Relaxed structures from a DFT study of C at the Σ9 (114)[1-10] symmetric tilt grain boundary in fcc Cu

They can include metastable forms and reference structures, such as a clean host or a free molecule. Learned potentials proposed many of the starting structures, and made any amorphous part.

A slab (CCu216), relaxed in r2SCAN with the first 32 atoms held:
217
Lattice="10.1135 0 0 5.0567 10.727 0 0 0 35.8" pbc="T T F"
Cu 0.633 1.252 16.306
Cu 3.161 1.252 16.306
Cu 5.69 1.252 16.306
Cu 8.218 1.252 16.306
Cu 4.426 5.955 16.878
Cu 6.954 5.955 16.878
Cu 9.482 5.955 16.878
Cu 12.01 5.955 16.878
Cu 6.954 10.02 17.302
Cu 9.482 10.02 17.302
Cu 12.01 10.02 17.302
Cu 14.539 10.02 17.302
Cu 1.897 2.639 17.849
Cu 4.426 2.639 17.849
Cu 6.954 2.639 17.849
Cu 9.482 2.639 17.849
Cu 5.69 8.003 17.95
Cu 8.218 8.003 17.95
Cu 10.746 8.003 17.95
Cu 13.274 8.003 17.95
Cu 3.161 4.656 18.496
Cu 5.69 4.656 18.496
Cu 8.218 4.656 18.496
Cu 10.746 4.656 18.496
Cu 0.633 0.592 18.92
Cu 3.161 0.592 18.92
Cu 5.69 0.592 18.92
Cu 8.218 0.592 18.92
Cu 4.426 6.616 19.492
Cu 6.954 6.616 19.492
Cu 9.482 6.616 19.492
Cu 12.01 6.616 19.492
Cu 5.678 8.601 6.421
Cu 8.216 8.599 6.422
Cu 10.743 8.657 6.414
Cu 13.264 8.658 6.414
Cu 3.218 6.29 7.08
Cu 10.671 6.29 7.079
C 12.001 4.961 7.2
Cu 5.701 6.25 7.188
Cu 8.189 6.248 7.188
Cu 6.947 10.414 7.511
Cu 9.473 10.438 7.512
Cu 14.534 10.439 7.513
Cu 12.003 10.462 7.517
Cu 3.217 3.818 7.897
Cu 10.672 3.817 7.897
Cu 5.701 3.903 7.968
Cu 8.189 3.901 7.968
Cu 4.419 8.024 8.41
Cu 6.946 8.018 8.427
Cu 9.474 8.022 8.411
Cu 12.003 8.032 8.413
Cu 3.155 1.49 8.681
Cu 5.674 1.536 8.659
Cu 8.219 1.534 8.661
Cu 10.738 1.49 8.681
Cu 4.421 5.638 9.243
Cu 9.469 5.636 9.244
Cu 12.001 5.633 9.237
Cu 6.945 5.637 9.257
Cu 5.686 9.854 9.598
Cu 8.209 9.854 9.598
Cu 10.737 9.863 9.588
Cu 13.271 9.864 9.589
Cu 1.89 3.245 10.017
Cu 4.418 3.256 10.014
Cu 6.947 3.262 10.03
Cu 9.476 3.256 10.016
Cu 5.68 7.428 10.508
Cu 8.214 7.427 10.508
Cu 10.739 7.428 10.498
Cu 13.268 7.429 10.499
Cu 1.892 0.927 10.82
Cu 4.421 0.928 10.814
Cu 6.949 0.934 10.799
Cu 9.478 0.928 10.815
Cu 3.153 5.019 11.361
Cu 5.68 5.02 11.368
Cu 8.217 5.021 11.369
Cu 10.743 5.02 11.362
Cu 4.421 9.26 11.663
Cu 6.949 9.255 11.669
Cu 9.479 9.26 11.665
Cu 12.007 9.256 11.656
Cu 3.16 2.698 12.166
Cu 5.689 2.693 12.17
Cu 8.215 2.695 12.169
Cu 10.743 2.699 12.168
Cu 4.42 6.789 12.588
Cu 6.951 6.789 12.595
Cu 9.483 6.789 12.59
Cu 12.008 6.789 12.582
Cu 0.632 0.349 12.894
Cu 3.161 0.348 12.894
Cu 5.691 0.346 12.886
Cu 8.214 0.348 12.886
Cu 4.425 4.427 13.556
Cu 6.952 4.426 13.552
Cu 9.48 4.426 13.557
Cu 12.01 4.425 13.55
Cu 5.686 8.61 13.697
Cu 8.221 8.61 13.697
Cu 10.748 8.612 13.696
Cu 13.273 8.612 13.696
Cu 1.897 2.122 14.321
Cu 4.426 2.121 14.317
Cu 6.954 2.12 14.322
Cu 9.482 2.121 14.319
Cu 3.16 6.218 14.713
Cu 5.688 6.217 14.715
Cu 8.218 6.218 14.714
Cu 10.748 6.219 14.712
Cu 6.955 10.393 14.891
Cu 9.486 10.396 14.889
Cu 12.013 10.399 14.89
Cu 14.538 10.397 14.892
Cu 4.426 8.115 15.774
Cu 6.954 8.114 15.771
Cu 9.483 8.114 15.773
Cu 12.012 8.116 15.773
Cu 3.162 3.868 15.866
Cu 5.691 3.868 15.868
Cu 8.217 3.868 15.867
Cu 10.746 3.869 15.864
Cu 4.424 9.228 19.928
Cu 6.951 9.228 19.927
Cu 9.479 9.227 19.929
Cu 12.009 9.227 19.928
Cu 3.16 2.756 20.033
Cu 5.687 2.755 20.033
Cu 8.216 2.755 20.032
Cu 10.745 2.755 20.032
Cu 3.164 5.039 20.916
Cu 5.692 5.039 20.917
Cu 8.219 5.039 20.917
Cu 10.748 5.039 20.916
Cu 1.897 0.848 21.068
Cu 4.424 0.848 21.067
Cu 6.953 0.848 21.066
Cu 9.482 0.848 21.068
Cu 5.691 7.484 21.483
Cu 8.219 7.484 21.484
Cu 10.748 7.483 21.485
Cu 13.276 7.484 21.484
Cu 1.897 3.26 22.11
Cu 4.425 3.26 22.111
Cu 6.953 3.259 22.109
Cu 9.482 3.259 22.11
Cu 5.688 9.78 22.232
Cu 8.216 9.78 22.232
Cu 10.745 9.78 22.231
Cu 13.273 9.78 22.231
Cu 4.426 5.732 22.922
Cu 6.953 5.732 22.925
Cu 9.481 5.732 22.922
Cu 12.01 5.732 22.922
Cu 3.157 1.417 23.168
Cu 5.686 1.416 23.167
Cu 8.214 1.416 23.167
Cu 10.743 1.417 23.168
Cu 4.423 8.064 23.654
Cu 6.951 8.064 23.654
Cu 9.48 8.064 23.655
Cu 12.008 8.064 23.655
Cu 3.157 3.931 24.138
Cu 5.686 3.93 24.137
Cu 8.214 3.93 24.137
Cu 10.742 3.931 24.138
Cu 6.946 10.369 24.4
Cu 9.474 10.369 24.399
Cu 12.002 10.369 24.4
Cu 14.531 10.369 24.399
Cu 3.156 6.328 25.023
Cu 5.684 6.328 25.025
Cu 8.213 6.328 25.024
Cu 10.741 6.328 25.023
Cu 1.888 2.074 25.214
Cu 4.417 2.074 25.213
Cu 6.945 2.074 25.213
Cu 9.473 2.074 25.213
Cu 5.679 8.628 25.852
Cu 8.208 8.628 25.852
Cu 10.737 8.628 25.853
Cu 13.265 8.628 25.852
Cu 4.417 4.534 26.209
Cu 6.946 4.534 26.209
Cu 9.474 4.534 26.209
Cu 12.003 4.534 26.209
Cu 0.622 0.301 26.461
Cu 3.15 0.301 26.461
Cu 5.679 0.301 26.461
Cu 8.207 0.301 26.461
Cu 4.415 6.879 27.219
Cu 6.944 6.879 27.219
Cu 9.472 6.879 27.218
Cu 12 6.879 27.218
Cu 3.152 2.647 27.258
Cu 5.68 2.646 27.257
Cu 8.209 2.646 27.257
Cu 10.737 2.646 27.258
Cu 6.944 9.425 27.894
Cu 9.472 9.425 27.894
Cu 12 9.424 27.895
Cu 14.529 9.425 27.894
Cu 3.152 4.932 28.323
Cu 5.68 4.931 28.323
Cu 8.209 4.931 28.323
Cu 10.737 4.931 28.323
Cu 0.624 0.742 28.848
Cu 3.152 0.742 28.849
Cu 5.681 0.742 28.848
Cu 8.209 0.742 28.848
Cu 1.888 2.915 29.298
Cu 4.416 2.915 29.297
Cu 6.945 2.915 29.297
Cu 9.473 2.916 29.297

A slab (Cu216), relaxed in r2SCAN with the first 32 atoms held:
216
Lattice="10.1135 0 0 5.0567 10.727 0 0 0 35.8" pbc="T T F"
Cu 0.633 1.252 16.306
Cu 3.161 1.252 16.306
Cu 5.69 1.252 16.306
Cu 8.218 1.252 16.306
Cu 4.426 5.955 16.878
Cu 6.954 5.955 16.878
Cu 9.482 5.955 16.878
Cu 12.01 5.955 16.878
Cu 6.954 10.02 17.302
Cu 9.482 10.02 17.302
Cu 12.01 10.02 17.302
Cu 14.539 10.02 17.302
Cu 1.897 2.639 17.849
Cu 4.426 2.639 17.849
Cu 6.954 2.639 17.849
Cu 9.482 2.639 17.849
Cu 5.69 8.003 17.95
Cu 8.218 8.003 17.95
Cu 10.746 8.003 17.95
Cu 13.274 8.003 17.95
Cu 3.161 4.656 18.496
Cu 5.69 4.656 18.496
Cu 8.218 4.656 18.496
Cu 10.746 4.656 18.496
Cu 0.633 0.592 18.92
Cu 3.161 0.592 18.92
Cu 5.69 0.592 18.92
Cu 8.218 0.592 18.92
Cu 4.426 6.616 19.492
Cu 6.954 6.616 19.492
Cu 9.482 6.616 19.492
Cu 12.01 6.616 19.492
Cu 5.682 8.602 6.423
Cu 8.213 8.602 6.423
Cu 10.742 8.605 6.421
Cu 13.267 8.605 6.422
Cu 3.155 6.244 7.185
Cu 5.683 6.24 7.19
Cu 8.211 6.24 7.189
Cu 10.739 6.244 7.184
Cu 6.948 10.422 7.511
Cu 9.476 10.423 7.511
Cu 12.004 10.424 7.512
Cu 14.533 10.423 7.511
Cu 3.154 3.889 7.965
Cu 5.682 3.89 7.969
Cu 8.211 3.89 7.968
Cu 10.739 3.889 7.965
Cu 4.417 8.011 8.419
Cu 6.947 8.011 8.42
Cu 9.477 8.01 8.419
Cu 12.004 8.01 8.418
Cu 3.153 1.509 8.663
Cu 5.681 1.51 8.663
Cu 8.212 1.51 8.663
Cu 10.74 1.509 8.663
Cu 4.415 5.625 9.242
Cu 6.946 5.625 9.246
Cu 9.477 5.625 9.242
Cu 12.002 5.625 9.239
Cu 5.684 9.851 9.591
Cu 8.212 9.851 9.591
Cu 10.74 9.851 9.59
Cu 13.269 9.851 9.59
Cu 1.89 3.25 10.017
Cu 4.417 3.249 10.018
Cu 6.947 3.248 10.02
Cu 9.477 3.249 10.018
Cu 5.682 7.418 10.505
Cu 8.212 7.418 10.505
Cu 10.74 7.418 10.503
Cu 13.267 7.418 10.503
Cu 1.893 0.923 10.807
Cu 4.422 0.923 10.807
Cu 6.95 0.922 10.806
Cu 9.478 0.923 10.807
Cu 3.155 5.015 11.363
Cu 5.684 5.014 11.364
Cu 8.214 5.014 11.364
Cu 10.742 5.015 11.363
Cu 4.422 9.252 11.662
Cu 6.951 9.252 11.662
Cu 9.479 9.252 11.662
Cu 12.008 9.252 11.662
Cu 3.16 2.691 12.166
Cu 5.689 2.69 12.167
Cu 8.217 2.69 12.167
Cu 10.746 2.691 12.166
Cu 4.424 6.786 12.591
Cu 6.953 6.786 12.591
Cu 9.482 6.786 12.591
Cu 12.009 6.787 12.591
Cu 0.633 0.345 12.888
Cu 3.162 0.344 12.888
Cu 5.69 0.344 12.888
Cu 8.218 0.344 12.888
Cu 6.955 4.423 13.55
Cu 12.012 4.424 13.55
Cu 4.426 4.424 13.55
Cu 9.483 4.423 13.55
Cu 5.69 8.61 13.697
Cu 8.219 8.61 13.697
Cu 10.747 8.61 13.697
Cu 13.276 8.61 13.697
Cu 1.899 2.12 14.319
Cu 4.427 2.12 14.319
Cu 6.955 2.12 14.319
Cu 9.484 2.119 14.319
Cu 3.162 6.215 14.715
Cu 5.691 6.215 14.715
Cu 8.219 6.215 14.715
Cu 10.747 6.215 14.715
Cu 6.956 10.396 14.89
Cu 9.484 10.396 14.89
Cu 12.013 10.396 14.89
Cu 14.541 10.396 14.89
Cu 4.426 8.114 15.772
Cu 6.954 8.114 15.771
Cu 9.483 8.114 15.772
Cu 12.011 8.114 15.772
Cu 3.16 3.869 15.865
Cu 5.688 3.868 15.865
Cu 8.217 3.868 15.865
Cu 10.745 3.868 15.864
Cu 4.425 9.228 19.927
Cu 6.954 9.228 19.927
Cu 9.482 9.228 19.927
Cu 12.01 9.228 19.927
Cu 3.161 2.756 20.032
Cu 5.69 2.755 20.033
Cu 8.218 2.756 20.033
Cu 10.746 2.756 20.032
Cu 3.163 5.04 20.916
Cu 5.691 5.04 20.916
Cu 8.22 5.04 20.916
Cu 10.748 5.04 20.916
Cu 1.897 0.849 21.067
Cu 4.426 0.848 21.066
Cu 6.954 0.848 21.066
Cu 9.482 0.849 21.067
Cu 5.692 7.484 21.484
Cu 8.22 7.484 21.484
Cu 10.748 7.484 21.484
Cu 13.277 7.484 21.483
Cu 1.897 3.261 22.11
Cu 4.426 3.261 22.11
Cu 6.954 3.261 22.11
Cu 9.482 3.261 22.11
Cu 5.689 9.781 22.23
Cu 8.217 9.781 22.23
Cu 10.746 9.781 22.23
Cu 13.274 9.781 22.23
Cu 4.426 5.734 22.921
Cu 6.954 5.734 22.921
Cu 9.482 5.734 22.921
Cu 12.011 5.734 22.921
Cu 3.158 1.417 23.166
Cu 5.687 1.417 23.166
Cu 8.215 1.417 23.166
Cu 10.743 1.417 23.166
Cu 4.424 8.066 23.654
Cu 6.952 8.066 23.654
Cu 9.48 8.066 23.654
Cu 12.009 8.066 23.654
Cu 3.158 3.934 24.136
Cu 5.686 3.934 24.136
Cu 8.215 3.934 24.136
Cu 10.743 3.934 24.136
Cu 6.947 10.371 24.398
Cu 9.475 10.371 24.398
Cu 12.003 10.37 24.398
Cu 14.532 10.371 24.398
Cu 3.157 6.331 25.021
Cu 5.685 6.331 25.022
Cu 8.213 6.331 25.022
Cu 10.742 6.331 25.021
Cu 1.889 2.077 25.211
Cu 4.418 2.077 25.211
Cu 6.946 2.077 25.211
Cu 9.474 2.077 25.211
Cu 5.681 8.631 25.851
Cu 8.209 8.631 25.851
Cu 10.738 8.631 25.851
Cu 13.266 8.631 25.851
Cu 4.418 4.537 26.207
Cu 6.947 4.538 26.207
Cu 9.475 4.538 26.207
Cu 12.003 4.538 26.207
Cu 0.623 0.305 26.458
Cu 3.152 0.304 26.459
Cu 5.68 0.304 26.458
Cu 8.208 0.305 26.458
Cu 4.416 6.882 27.215
Cu 6.944 6.882 27.215
Cu 9.473 6.881 27.215
Cu 12.001 6.882 27.215
Cu 5.681 2.65 27.255
Cu 3.152 2.65 27.255
Cu 8.209 2.65 27.255
Cu 10.738 2.65 27.255
Cu 6.945 9.43 27.891
Cu 9.473 9.428 27.891
Cu 12.002 9.43 27.891
Cu 14.53 9.431 27.89
Cu 3.153 4.934 28.32
Cu 5.681 4.934 28.32
Cu 8.209 4.934 28.321
Cu 10.738 4.934 28.32
Cu 0.625 0.747 28.846
Cu 3.153 0.747 28.846
Cu 5.681 0.746 28.846
Cu 8.21 0.747 28.846
Cu 1.889 2.919 29.296
Cu 4.417 2.918 29.295
Cu 6.945 2.918 29.296
Cu 9.474 2.918 29.295

A slab (CCu216), relaxed in r2SCAN with the first 32 atoms held:
217
Lattice="10.1135 0 0 5.0567 10.727 0 0 0 35.8" pbc="T T F"
Cu 0.633 1.252 16.306
Cu 3.161 1.252 16.306
Cu 5.69 1.252 16.306
Cu 8.218 1.252 16.306
Cu 4.426 5.955 16.878
Cu 6.954 5.955 16.878
Cu 9.482 5.955 16.878
Cu 12.01 5.955 16.878
Cu 6.954 10.02 17.302
Cu 9.482 10.02 17.302
Cu 12.01 10.02 17.302
Cu 14.539 10.02 17.302
Cu 1.897 2.639 17.849
Cu 4.426 2.639 17.849
Cu 6.954 2.639 17.849
Cu 9.482 2.639 17.849
Cu 5.69 8.003 17.95
Cu 8.218 8.003 17.95
Cu 10.746 8.003 17.95
Cu 13.274 8.003 17.95
Cu 3.161 4.656 18.496
Cu 5.69 4.656 18.496
Cu 8.218 4.656 18.496
Cu 10.746 4.656 18.496
Cu 0.633 0.592 18.92
Cu 3.161 0.592 18.92
Cu 5.69 0.592 18.92
Cu 8.218 0.592 18.92
Cu 4.426 6.616 19.492
Cu 6.954 6.616 19.492
Cu 9.482 6.616 19.492
Cu 12.01 6.616 19.492
Cu 5.681 8.279 6.501
Cu 8.21 8.279 6.501
Cu 10.738 8.279 6.501
Cu 13.266 8.279 6.501
Cu 4.417 6.106 6.95
Cu 6.946 6.106 6.95
Cu 9.474 6.106 6.95
Cu 12.002 6.106 6.95
Cu 6.945 10.295 7.476
Cu 9.473 10.295 7.476
Cu 12.002 10.295 7.476
Cu 14.53 10.295 7.476
Cu 3.152 4.061 7.905
Cu 5.68 4.062 7.905
Cu 8.209 4.061 7.905
Cu 10.737 4.061 7.904
Cu 4.417 8.01 8.541
Cu 6.945 8.01 8.541
Cu 9.474 8.01 8.541
Cu 12.002 8.01 8.541
Cu 3.152 1.516 8.58
Cu 5.68 1.516 8.579
Cu 8.208 1.516 8.58
Cu 10.737 1.516 8.579
Cu 4.415 5.665 9.337
Cu 6.944 5.665 9.337
Cu 9.472 5.664 9.337
Cu 12 5.664 9.337
Cu 5.682 9.897 9.59
Cu 8.211 9.897 9.589
Cu 10.739 9.898 9.589
Cu 13.267 9.897 9.59
Cu 1.888 3.264 9.946
Cu 4.417 3.265 9.947
Cu 6.945 3.265 9.947
Cu 9.474 3.264 9.946
Cu 5.682 7.438 10.585
Cu 8.21 7.438 10.585
Cu 10.739 7.438 10.585
Cu 13.266 7.438 10.585
Cu 1.893 0.964 10.775
Cu 4.421 0.965 10.774
Cu 6.949 0.965 10.775
Cu 9.477 0.964 10.775
Cu 3.154 5.005 11.399
Cu 5.683 5.006 11.399
Cu 8.211 5.006 11.398
Cu 10.739 5.005 11.399
Cu 4.422 9.294 11.661
Cu 6.951 9.294 11.661
Cu 9.479 9.294 11.661
Cu 12.007 9.294 11.661
Cu 3.159 2.7 12.144
Cu 5.688 2.7 12.145
Cu 8.217 2.701 12.144
Cu 10.745 2.7 12.144
Cu 4.422 6.78 12.631
Cu 6.951 6.78 12.631
Cu 9.479 6.78 12.632
Cu 12.008 6.78 12.632
Cu 0.633 0.368 12.875
Cu 3.161 0.369 12.876
Cu 5.689 0.369 12.876
Cu 8.218 0.369 12.876
Cu 4.425 4.417 13.566
Cu 6.953 4.417 13.566
Cu 9.481 4.417 13.567
Cu 12.01 4.417 13.567
Cu 5.689 8.623 13.688
Cu 8.218 8.623 13.688
Cu 10.746 8.623 13.688
Cu 13.274 8.623 13.689
Cu 1.899 2.12 14.314
Cu 4.426 2.121 14.315
Cu 6.956 2.12 14.314
Cu 9.484 2.12 14.314
Cu 3.162 6.211 14.731
Cu 5.69 6.211 14.73
Cu 8.218 6.211 14.731
Cu 10.746 6.211 14.731
Cu 6.955 10.402 14.882
Cu 9.484 10.402 14.883
Cu 12.012 10.402 14.882
Cu 14.54 10.402 14.882
Cu 4.426 8.118 15.766
Cu 6.954 8.119 15.765
Cu 9.482 8.119 15.766
Cu 12.01 8.118 15.766
Cu 3.161 3.864 15.871
Cu 5.689 3.863 15.868
Cu 8.217 3.863 15.871
Cu 10.746 3.864 15.87
Cu 4.425 9.232 19.935
Cu 6.954 9.233 19.934
Cu 9.48 9.233 19.93
Cu 12.01 9.233 19.932
Cu 3.16 2.752 20.027
Cu 5.69 2.752 20.032
Cu 8.218 2.752 20.028
Cu 10.746 2.752 20.027
Cu 3.163 5.034 20.906
Cu 5.692 5.034 20.909
Cu 8.22 5.033 20.907
Cu 10.748 5.035 20.907
Cu 1.898 0.854 21.084
Cu 4.426 0.852 21.081
Cu 6.954 0.853 21.082
Cu 9.483 0.856 21.084
Cu 5.691 7.483 21.477
Cu 8.222 7.483 21.48
Cu 10.748 7.486 21.477
Cu 13.274 7.485 21.478
Cu 1.895 3.252 22.105
Cu 4.422 3.25 22.104
Cu 6.956 3.251 22.105
Cu 9.485 3.253 22.106
Cu 5.689 9.791 22.242
Cu 8.219 9.789 22.25
Cu 10.746 9.787 22.242
Cu 13.273 9.789 22.248
Cu 4.421 5.709 22.909
Cu 6.957 5.709 22.91
Cu 9.484 5.709 22.911
Cu 12.007 5.71 22.91
Cu 3.16 1.428 23.2
Cu 5.687 1.425 23.203
Cu 8.215 1.428 23.199
Cu 10.744 1.425 23.209
Cu 4.425 8.059 23.625
Cu 6.952 8.058 23.624
Cu 9.483 8.057 23.633
Cu 12.006 8.058 23.632
Cu 3.154 3.896 24.145
Cu 5.686 3.892 24.132
Cu 8.218 3.894 24.144
Cu 10.743 3.891 24.154
Cu 6.952 10.387 24.431
Cu 9.479 10.384 24.432
Cu 12.005 10.385 24.432
Cu 14.53 10.388 24.431
Cu 3.155 6.296 24.986
Cu 5.684 6.29 24.981
Cu 8.215 6.296 24.987
Cu 10.742 6.293 24.995
Cu 1.892 2.06 25.293
Cu 4.417 2.061 25.288
Cu 6.949 2.061 25.288
Cu 9.473 2.059 25.293
Cu 5.683 8.622 25.76
Cu 8.213 8.62 25.771
Cu 10.74 8.626 25.786
Cu 13.266 8.619 25.771
Cu 4.42 4.498 26.204
Cu 6.946 4.498 26.204
Cu 9.475 4.503 26.221
Cu 12.004 4.504 26.22
Cu 5.681 0.276 26.549
Cu 0.625 0.258 26.552
Cu 3.152 0.269 26.563
Cu 8.212 0.27 26.563
Cu 4.426 6.881 27.114
Cu 6.94 6.88 27.115
Cu 9.472 6.892 27.136
Cu 12.007 6.892 27.136
Cu 3.161 2.665 27.373
Cu 5.682 2.662 27.37
Cu 8.203 2.665 27.374
Cu 10.739 2.656 27.366
Cu 4.413 9.234 27.819
Cu 6.951 9.234 27.819
Cu 9.469 9.277 27.837
Cu 12.009 9.277 27.837
Cu 3.164 5.091 28.295
Cu 5.682 5.083 28.282
Cu 8.201 5.09 28.295
Cu 10.74 5.098 28.296
Cu 4.431 0.9 28.611
Cu 6.93 0.899 28.611
Cu 1.937 0.812 28.674
Cu 9.424 0.813 28.676
C 10.739 1.962 29.414
Cu 1.957 3.293 29.436
Cu 4.432 3.271 29.376
Cu 6.934 3.272 29.377
Cu 9.409 3.294 29.436

A slab (Cu216), relaxed in r2SCAN with the first 32 atoms held:
216
Lattice="10.1135 0 0 5.0567 10.727 0 0 0 35.8" pbc="T T F"
Cu 0.633 1.252 16.306
Cu 3.161 1.252 16.306
Cu 5.69 1.252 16.306
Cu 8.218 1.252 16.306
Cu 4.426 5.955 16.878
Cu 6.954 5.955 16.878
Cu 9.482 5.955 16.878
Cu 12.01 5.955 16.878
Cu 6.954 10.02 17.302
Cu 9.482 10.02 17.302
Cu 12.01 10.02 17.302
Cu 14.539 10.02 17.302
Cu 1.897 2.639 17.849
Cu 4.426 2.639 17.849
Cu 6.954 2.639 17.849
Cu 9.482 2.639 17.849
Cu 5.69 8.003 17.95
Cu 8.218 8.003 17.95
Cu 10.746 8.003 17.95
Cu 13.274 8.003 17.95
Cu 3.161 4.656 18.496
Cu 5.69 4.656 18.496
Cu 8.218 4.656 18.496
Cu 10.746 4.656 18.496
Cu 0.633 0.592 18.92
Cu 3.161 0.592 18.92
Cu 5.69 0.592 18.92
Cu 8.218 0.592 18.92
Cu 4.426 6.616 19.492
Cu 6.954 6.616 19.492
Cu 9.482 6.616 19.492
Cu 12.01 6.616 19.492
Cu 5.681 8.279 6.501
Cu 8.209 8.279 6.501
Cu 10.738 8.279 6.501
Cu 13.266 8.279 6.501
Cu 4.417 6.107 6.95
Cu 6.945 6.107 6.95
Cu 9.473 6.107 6.95
Cu 12.002 6.107 6.95
Cu 6.945 10.295 7.476
Cu 9.473 10.295 7.476
Cu 12.001 10.295 7.476
Cu 14.53 10.295 7.476
Cu 3.152 4.062 7.904
Cu 5.68 4.062 7.905
Cu 8.208 4.062 7.904
Cu 10.737 4.062 7.905
Cu 4.416 8.011 8.541
Cu 6.945 8.011 8.541
Cu 9.473 8.011 8.541
Cu 12.001 8.011 8.541
Cu 3.151 1.516 8.58
Cu 5.68 1.516 8.58
Cu 8.208 1.516 8.58
Cu 10.736 1.516 8.58
Cu 4.415 5.665 9.338
Cu 6.943 5.665 9.338
Cu 9.472 5.665 9.338
Cu 12 5.665 9.338
Cu 5.682 9.898 9.59
Cu 8.21 9.898 9.59
Cu 10.739 9.898 9.589
Cu 13.267 9.898 9.59
Cu 1.888 3.265 9.946
Cu 4.416 3.265 9.946
Cu 6.944 3.265 9.946
Cu 9.473 3.265 9.946
Cu 5.681 7.438 10.586
Cu 8.21 7.438 10.586
Cu 10.738 7.438 10.586
Cu 13.266 7.438 10.586
Cu 1.892 0.965 10.775
Cu 4.421 0.965 10.775
Cu 6.949 0.965 10.775
Cu 9.477 0.965 10.775
Cu 3.154 5.005 11.399
Cu 5.682 5.005 11.399
Cu 8.21 5.005 11.399
Cu 10.739 5.005 11.399
Cu 4.422 9.295 11.661
Cu 6.95 9.295 11.661
Cu 9.478 9.295 11.661
Cu 12.007 9.295 11.661
Cu 3.159 2.701 12.143
Cu 5.688 2.701 12.143
Cu 8.216 2.701 12.143
Cu 10.744 2.701 12.143
Cu 4.422 6.78 12.631
Cu 6.95 6.78 12.631
Cu 9.479 6.78 12.631
Cu 12.007 6.78 12.631
Cu 0.633 0.369 12.876
Cu 3.161 0.369 12.876
Cu 5.69 0.369 12.876
Cu 8.218 0.369 12.876
Cu 4.425 4.417 13.567
Cu 6.953 4.417 13.567
Cu 9.481 4.417 13.567
Cu 12.01 4.417 13.567
Cu 5.689 8.623 13.688
Cu 8.218 8.623 13.688
Cu 10.746 8.623 13.688
Cu 13.274 8.623 13.688
Cu 1.899 2.12 14.314
Cu 4.427 2.12 14.314
Cu 6.956 2.12 14.314
Cu 9.484 2.12 14.314
Cu 3.161 6.211 14.731
Cu 5.689 6.211 14.731
Cu 8.218 6.211 14.731
Cu 10.746 6.211 14.731
Cu 6.955 10.402 14.882
Cu 9.484 10.402 14.882
Cu 12.012 10.402 14.882
Cu 14.54 10.402 14.882
Cu 4.425 8.119 15.766
Cu 6.954 8.119 15.766
Cu 9.482 8.119 15.766
Cu 12.01 8.119 15.766
Cu 3.161 3.864 15.871
Cu 5.689 3.863 15.871
Cu 8.218 3.863 15.871
Cu 10.746 3.863 15.871
Cu 4.424 9.233 19.933
Cu 6.952 9.233 19.933
Cu 9.481 9.233 19.933
Cu 12.009 9.233 19.933
Cu 3.162 2.751 20.027
Cu 5.69 2.751 20.027
Cu 8.218 2.751 20.027
Cu 10.747 2.751 20.027
Cu 3.163 5.034 20.908
Cu 5.691 5.034 20.908
Cu 8.22 5.034 20.908
Cu 10.748 5.034 20.908
Cu 1.898 0.853 21.083
Cu 4.426 0.853 21.082
Cu 6.955 0.853 21.083
Cu 9.483 0.853 21.083
Cu 5.691 7.486 21.478
Cu 8.219 7.486 21.478
Cu 10.748 7.486 21.477
Cu 13.276 7.486 21.477
Cu 1.898 3.25 22.102
Cu 4.426 3.25 22.102
Cu 6.955 3.25 22.102
Cu 9.483 3.25 22.102
Cu 5.691 9.789 22.247
Cu 8.219 9.789 22.247
Cu 10.747 9.789 22.246
Cu 13.276 9.789 22.246
Cu 4.425 5.712 22.909
Cu 6.954 5.712 22.909
Cu 9.482 5.712 22.909
Cu 12.01 5.712 22.909
Cu 3.16 1.426 23.205
Cu 5.688 1.426 23.205
Cu 8.217 1.426 23.205
Cu 10.745 1.426 23.205
Cu 4.424 8.058 23.63
Cu 6.953 8.058 23.63
Cu 9.481 8.058 23.63
Cu 12.009 8.058 23.63
Cu 3.158 3.895 24.136
Cu 5.686 3.895 24.136
Cu 8.215 3.895 24.136
Cu 10.743 3.895 24.136
Cu 6.949 10.383 24.431
Cu 9.477 10.383 24.431
Cu 12.006 10.383 24.431
Cu 14.534 10.383 24.431
Cu 3.157 6.292 24.991
Cu 5.686 6.292 24.991
Cu 8.214 6.292 24.991
Cu 10.742 6.292 24.991
Cu 1.89 2.062 25.291
Cu 4.418 2.062 25.291
Cu 6.947 2.062 25.291
Cu 9.475 2.062 25.291
Cu 5.683 8.618 25.777
Cu 8.211 8.618 25.777
Cu 10.739 8.617 25.777
Cu 13.268 8.618 25.777
Cu 4.419 4.495 26.207
Cu 6.948 4.495 26.207
Cu 9.476 4.495 26.207
Cu 12.004 4.495 26.207
Cu 0.625 0.269 26.551
Cu 3.153 0.269 26.551
Cu 5.682 0.268 26.551
Cu 8.21 0.269 26.551
Cu 4.418 6.881 27.135
Cu 6.946 6.881 27.135
Cu 9.475 6.881 27.135
Cu 12.003 6.881 27.135
Cu 3.154 2.655 27.376
Cu 5.682 2.655 27.376
Cu 8.211 2.655 27.376
Cu 10.739 2.655 27.376
Cu 4.418 9.261 27.829
Cu 6.947 9.261 27.829
Cu 9.475 9.261 27.829
Cu 12.003 9.261 27.829
Cu 3.155 5.069 28.287
Cu 5.683 5.069 28.287
Cu 8.211 5.069 28.287
Cu 10.74 5.069 28.287
Cu 1.89 0.885 28.606
Cu 4.418 0.886 28.606
Cu 6.947 0.886 28.606
Cu 9.475 0.885 28.606
Cu 1.891 3.248 29.373
Cu 4.419 3.248 29.373
Cu 6.947 3.248 29.373
Cu 9.475 3.248 29.373
